Relaxed structures from a DFT study of Al(C2H5)3 adsorbed on Al/Sc-terminated Al3Sc(111)

They can include metastable forms and reference structures, such as a clean host or a free molecule. Learned potentials proposed many of the starting structures, and made any amorphous part.

A slab (Al49C6H15Sc16), relaxed in rev-vdW-DF2 with the first 32 atoms held:
86
Lattice="11.5808 0 0 -5.7904 10.0292 0 0 0 25" pbc="T T F"
Sc 0 0 6
Al 2.895 0 6
Sc 5.79 0 6
Al 8.686 0 6
Al -1.448 2.507 6
Al 1.448 2.507 6
Al 4.343 2.507 6
Al 7.238 2.507 6
Sc -2.895 5.015 6
Al 0 5.015 6
Sc 2.895 5.015 6
Al 5.79 5.015 6
Al -4.343 7.522 6
Al -1.448 7.522 6
Al 1.448 7.522 6
Al 4.343 7.522 6
Al 1.448 0.836 8.364
Al 4.343 0.836 8.364
Al 7.238 0.836 8.364
Al 10.133 0.836 8.364
Sc 0 3.343 8.364
Al 2.895 3.343 8.364
Sc 5.79 3.343 8.364
Al 8.686 3.343 8.364
Al -1.448 5.85 8.364
Al 1.448 5.85 8.364
Al 4.343 5.85 8.364
Al 7.238 5.85 8.364
Sc -2.895 8.358 8.364
Al 0 8.358 8.364
Sc 2.895 8.358 8.364
Al 5.79 8.358 8.364
Sc 2.898 1.67 10.702
Sc 8.684 1.676 10.723
Sc -0.005 6.686 10.722
Sc 5.781 6.692 10.718
Al 0.006 1.7 10.753
Al 5.79 1.713 10.775
Al -1.435 4.171 10.79
Al 1.425 4.159 10.753
Al 4.366 4.167 10.764
Al 7.22 4.174 10.79
Al -2.902 6.705 10.79
Al 2.888 6.719 10.77
Al -4.319 9.178 10.767
Al -1.483 9.174 10.773
Al 1.47 9.18 10.766
Al 4.311 9.183 10.771
Sc -0.007 0.011 13.071
Sc 5.786 0.001 13.06
Sc 2.881 5.013 13.07
Al -1.436 2.52 13.191
Al 1.434 2.512 13.173
Al 4.351 2.52 13.241
Al 7.193 2.499 13.226
Al -0.006 4.999 13.182
Al 5.738 4.974 13.187
Sc 8.682 5.016 13.217
Al 1.465 7.547 13.236
Al -4.331 7.582 13.2
Al -1.469 7.563 13.221
Al -2.904 10.017 13.242
Al 2.882 10 13.237
Al 4.329 7.529 13.278
H 7.747 5.253 15.127
H 2.093 4.543 15.426
H -0.001 0.927 15.457
Al -1.232 4.071 15.624
C 8.559 5.055 15.877
H 9.198 1.774 16.054
H 0.21 6.203 16.08
H -2.298 7.115 16.15
C 10.123 2.237 16.447
C -0.33 1.206 16.483
H 8.055 4.283 16.492
C 1.701 4.672 16.459
C 0.254 5.164 16.453
C -2.867 6.347 16.698
H 1.805 3.68 16.925
H 10.965 0.271 16.993
H 0.575 1.594 16.976
H 2.388 5.361 16.979
H -3.846 6.787 16.955
H 9.876 2.522 17.492
H -0.096 5.223 17.505
H -2.333 6.161 17.642

A slab (Al49C6H15Sc16), relaxed in rev-vdW-DF2 with the first 32 atoms held:
86
Lattice="11.5808 0 0 -5.7904 10.0292 0 0 0 25" pbc="T T F"
Sc 0 0 6
Al 2.895 0 6
Sc 5.79 0 6
Al 8.686 0 6
Al -1.448 2.507 6
Al 1.448 2.507 6
Al 4.343 2.507 6
Al 7.238 2.507 6
Sc -2.895 5.015 6
Al 0 5.015 6
Sc 2.895 5.015 6
Al 5.79 5.015 6
Al -4.343 7.522 6
Al -1.448 7.522 6
Al 1.448 7.522 6
Al 4.343 7.522 6
Al 1.448 0.836 8.364
Al 4.343 0.836 8.364
Al 7.238 0.836 8.364
Al 10.133 0.836 8.364
Sc 0 3.343 8.364
Al 2.895 3.343 8.364
Sc 5.79 3.343 8.364
Al 8.686 3.343 8.364
Al -1.448 5.85 8.364
Al 1.448 5.85 8.364
Al 4.343 5.85 8.364
Al 7.238 5.85 8.364
Sc -2.895 8.358 8.364
Al 0 8.358 8.364
Sc 2.895 8.358 8.364
Al 5.79 8.358 8.364
Sc 2.897 1.679 10.7
Sc 8.68 1.673 10.713
Sc -0.005 6.686 10.715
Sc 5.781 6.68 10.706
Al 0.001 1.689 10.811
Al 5.789 1.7 10.764
Al -1.425 4.162 10.77
Al 1.415 4.167 10.757
Al 4.361 4.167 10.756
Al 7.201 4.159 10.772
Al -2.904 6.723 10.777
Al 2.891 6.728 10.773
Al -4.339 9.19 10.803
Al -1.47 9.179 10.756
Al 1.467 9.179 10.769
Al 4.333 9.188 10.802
Sc 2.886 5.007 13.049
Sc 5.767 0 13.079
Sc 8.678 5.011 13.06
Al 1.439 2.511 13.24
Al 4.356 2.535 13.18
Al -1.442 2.553 13.206
Al -0.008 4.984 13.238
Al -4.328 7.509 13.204
Al -1.474 7.523 13.233
Al 4.304 7.496 13.218
Al -2.917 9.994 13.175
Al 2.834 9.99 13.188
Al 7.216 2.51 13.264
Al 5.772 4.984 13.252
Al 1.449 7.532 13.252
Sc 5.782 10.028 13.256
H 4.793 9.903 15.164
H 4.96 0.233 15.443
Al 1.715 0.762 15.644
C 5.635 9.983 15.904
H 2.739 3.132 16.127
H 0.979 3.252 16.089
H 6.133 7.851 16.119
H -2.693 8.591 16.055
C 1.812 2.615 16.438
C 4.571 0.106 16.48
H 11.023 0.763 16.547
C -2.656 9.613 16.47
C 5.659 8.663 16.693
H 4.651 1.104 16.939
H 4.644 8.325 16.963
H -0.515 9.466 17
H -3 9.517 17.52
H 6.229 8.768 17.629
C 1.772 2.504 17.975
H 0.852 2.006 18.325
H 2.621 1.922 18.365
H 1.805 3.492 18.463

A slab (Al49C6H15Sc16), relaxed in rev-vdW-DF2 with the first 32 atoms held:
86
Lattice="11.5808 0 0 -5.7904 10.0292 0 0 0 25" pbc="T T F"
Sc 0 0 6
Al 2.895 0 6
Sc 5.79 0 6
Al 8.686 0 6
Al -1.448 2.507 6
Al 1.448 2.507 6
Al 4.343 2.507 6
Al 7.238 2.507 6
Sc -2.895 5.015 6
Al 0 5.015 6
Sc 2.895 5.015 6
Al 5.79 5.015 6
Al -4.343 7.522 6
Al -1.448 7.522 6
Al 1.448 7.522 6
Al 4.343 7.522 6
Al 1.448 0.836 8.364
Al 4.343 0.836 8.364
Al 7.238 0.836 8.364
Al 10.133 0.836 8.364
Sc 0 3.343 8.364
Al 2.895 3.343 8.364
Sc 5.79 3.343 8.364
Al 8.686 3.343 8.364
Al -1.448 5.85 8.364
Al 1.448 5.85 8.364
Al 4.343 5.85 8.364
Al 7.238 5.85 8.364
Sc -2.895 8.358 8.364
Al 0 8.358 8.364
Sc 2.895 8.358 8.364
Al 5.79 8.358 8.364
Sc 2.893 1.669 10.695
Sc 8.681 1.678 10.716
Sc -0.006 6.694 10.707
Sc 5.789 6.696 10.708
Al -0.008 1.704 10.757
Al 5.792 1.701 10.759
Al -1.425 4.17 10.77
Al 1.432 4.173 10.809
Al 4.348 4.178 10.805
Al 7.199 4.168 10.778
Al -2.898 6.731 10.773
Al 2.891 6.699 10.804
Al -4.328 9.187 10.756
Al -1.472 9.183 10.761
Al 1.47 9.183 10.773
Al 4.308 9.182 10.776
Sc 0.007 0.021 13.072
Sc 5.776 0.021 13.076
Sc -2.898 5.025 13.061
Al -1.428 2.538 13.231
Al 1.438 2.527 13.206
Al 4.351 2.54 13.206
Al 7.218 2.527 13.248
Al -0.035 5.001 13.199
Al 5.81 5.002 13.207
Al 1.445 7.588 13.2
Al 4.346 7.583 13.203
Al -2.907 10.007 13.155
Sc 2.894 5.028 13.258
Al -1.466 7.543 13.26
Al -4.327 7.552 13.251
Al 2.886 10.026 13.257
H 3.229 5.97 15.16
H 4.974 0.51 15.447
H 0.693 0.569 15.44
Al 2.853 3.138 15.654
C 2.918 5.182 15.898
H 5.408 2.969 16.123
H 0.776 5.663 16.069
H 0.298 3.011 16.161
C 0.833 0.932 16.483
C 4.862 0.898 16.485
C 1.167 2.424 16.509
C 4.538 2.391 16.488
H 3.808 5.204 16.558
C 1.704 5.742 16.659
H 1.642 0.311 16.898
H 4.056 0.293 16.93
H 1.836 6.807 16.916
H -0.094 0.688 17.029
H 5.796 0.656 17.018
H 4.396 2.715 17.541
H 1.318 2.725 17.566
H 1.533 5.195 17.598

A slab (Al49C6H15Sc16), relaxed in rev-vdW-DF2 with the first 32 atoms held:
86
Lattice="11.5808 0 0 -5.7904 10.0292 0 0 0 25" pbc="T T F"
Sc 0 0 6
Al 2.895 0 6
Sc 5.79 0 6
Al 8.686 0 6
Al -1.448 2.507 6
Al 1.448 2.507 6
Al 4.343 2.507 6
Al 7.238 2.507 6
Sc -2.895 5.015 6
Al 0 5.015 6
Sc 2.895 5.015 6
Al 5.79 5.015 6
Al -4.343 7.522 6
Al -1.448 7.522 6
Al 1.448 7.522 6
Al 4.343 7.522 6
Al 1.448 0.836 8.364
Al 4.343 0.836 8.364
Al 7.238 0.836 8.364
Al 10.133 0.836 8.364
Sc 0 3.343 8.364
Al 2.895 3.343 8.364
Sc 5.79 3.343 8.364
Al 8.686 3.343 8.364
Al -1.448 5.85 8.364
Al 1.448 5.85 8.364
Al 4.343 5.85 8.364
Al 7.238 5.85 8.364
Sc -2.895 8.358 8.364
Al 0 8.358 8.364
Sc 2.895 8.358 8.364
Al 5.79 8.358 8.364
Sc 2.886 1.671 10.709
Sc 8.694 1.68 10.683
Sc -0.01 6.682 10.707
Sc 5.781 6.687 10.715
Al -0.001 1.699 10.759
Al 5.795 1.677 10.822
Al -1.431 4.17 10.754
Al 1.409 4.16 10.77
Al 4.365 4.165 10.766
Al 7.204 4.167 10.759
Al -2.904 6.724 10.775
Al 2.887 6.727 10.774
Al -4.325 9.176 10.768
Al -1.455 9.192 10.821
Al 1.445 9.199 10.817
Al 4.313 9.177 10.761
Sc 11.555 0.002 13.071
Sc 2.886 5.015 13.059
Sc 8.675 4.998 13.067
Al -1.436 2.527 13.167
Al 7.244 2.511 13.196
Al 4.34 2.574 13.164
Al 5.78 4.984 13.237
Al -1.511 7.477 13.195
Al 1.484 7.503 13.174
Al 4.315 7.533 13.246
Al -2.977 9.983 13.177
Al 2.884 10.026 13.187
Al 1.425 2.51 13.269
Al -0.019 4.988 13.258
Al 7.229 7.523 13.264
Sc -0.023 10.023 13.376
H 4.833 0.519 15.294
H -0.076 8.978 15.3
H 10.774 0.359 15.476
H 8.537 4.191 15.479
Al 7.506 1.003 15.666
C -0.085 10.007 15.755
H 6.271 3.228 16.194
H 3.037 8.848 16.16
C 10.387 0.286 16.517
C 7.226 2.795 16.544
C 8.322 3.862 16.52
C 3.129 9.886 16.531
H 9.281 3.49 16.913
H 10.536 1.287 16.951
H 8.053 4.768 17.088
H 5.257 9.614 17.052
C -0.445 9.807 17.234
H -1.399 9.267 17.352
H 7.048 2.504 17.6
H 2.787 9.852 17.586
H 5.247 0.744 17.752
H 0.331 9.228 17.756

A slab (Al49C6H15Sc16), relaxed in rev-vdW-DF2 with the first 32 atoms held:
86
Lattice="11.5808 0 0 -5.7904 10.0292 0 0 0 25" pbc="T T F"
Sc 0 0 6
Al 2.895 0 6
Sc 5.79 0 6
Al 8.686 0 6
Al -1.448 2.507 6
Al 1.448 2.507 6
Al 4.343 2.507 6
Al 7.238 2.507 6
Sc -2.895 5.015 6
Al 0 5.015 6
Sc 2.895 5.015 6
Al 5.79 5.015 6
Al -4.343 7.522 6
Al -1.448 7.522 6
Al 1.448 7.522 6
Al 4.343 7.522 6
Al 1.448 0.836 8.364
Al 4.343 0.836 8.364
Al 7.238 0.836 8.364
Al 10.133 0.836 8.364
Sc 0 3.343 8.364
Al 2.895 3.343 8.364
Sc 5.79 3.343 8.364
Al 8.686 3.343 8.364
Al -1.448 5.85 8.364
Al 1.448 5.85 8.364
Al 4.343 5.85 8.364
Al 7.238 5.85 8.364
Sc -2.895 8.358 8.364
Al 0 8.358 8.364
Sc 2.895 8.358 8.364
Al 5.79 8.358 8.364
Sc 2.889 1.678 10.709
Sc 8.685 1.681 10.706
Sc -0.003 6.682 10.694
Sc 5.785 6.691 10.716
Al -0.003 1.716 10.773
Al 5.788 1.682 10.805
Al -1.434 4.171 10.756
Al 1.423 4.167 10.76
Al 4.365 4.169 10.769
Al 7.201 4.163 10.781
Al -2.904 6.716 10.757
Al 2.896 6.715 10.758
Al -4.32 9.182 10.771
Al -1.463 9.185 10.811
Al 1.452 9.192 10.804
Al 4.304 9.181 10.777
Sc 11.575 0.008 13.061
Sc -2.889 5.031 13.073
Sc 2.881 5.034 13.074
Al 4.342 2.579 13.188
Al 7.243 2.555 13.221
Al -0.012 4.989 13.151
Al -4.325 7.548 13.234
Al -1.459 7.536 13.211
Al 4.322 7.542 13.245
Al 1.456 7.553 13.194
Al -2.937 10.009 13.203
Al 2.908 10.018 13.205
Sc 5.782 0.008 13.259
Al -1.43 2.536 13.25
Al 1.43 2.525 13.262
Al 5.783 5.009 13.257
H 5.452 0.945 15.161
H -2.121 5.517 15.442
H 2.135 5.54 15.42
Al 0.009 8.134 15.647
C 5.744 0.148 15.899
H 7.885 0.615 16.102
H -2.543 7.978 16.126
H 2.566 7.978 16.15
H 4.845 0.171 16.547
C -2.012 5.903 16.481
C 2.006 5.904 16.465
C -1.678 7.394 16.487
C 1.69 7.4 16.495
C 6.951 0.694 16.681
H 6.821 1.757 16.948
H -1.213 5.292 16.93
H 1.19 5.293 16.881
H 2.931 5.647 17.006
H -2.952 5.667 17.008
H -1.53 7.714 17.541
H 7.107 0.137 17.617
H 1.542 7.699 17.554
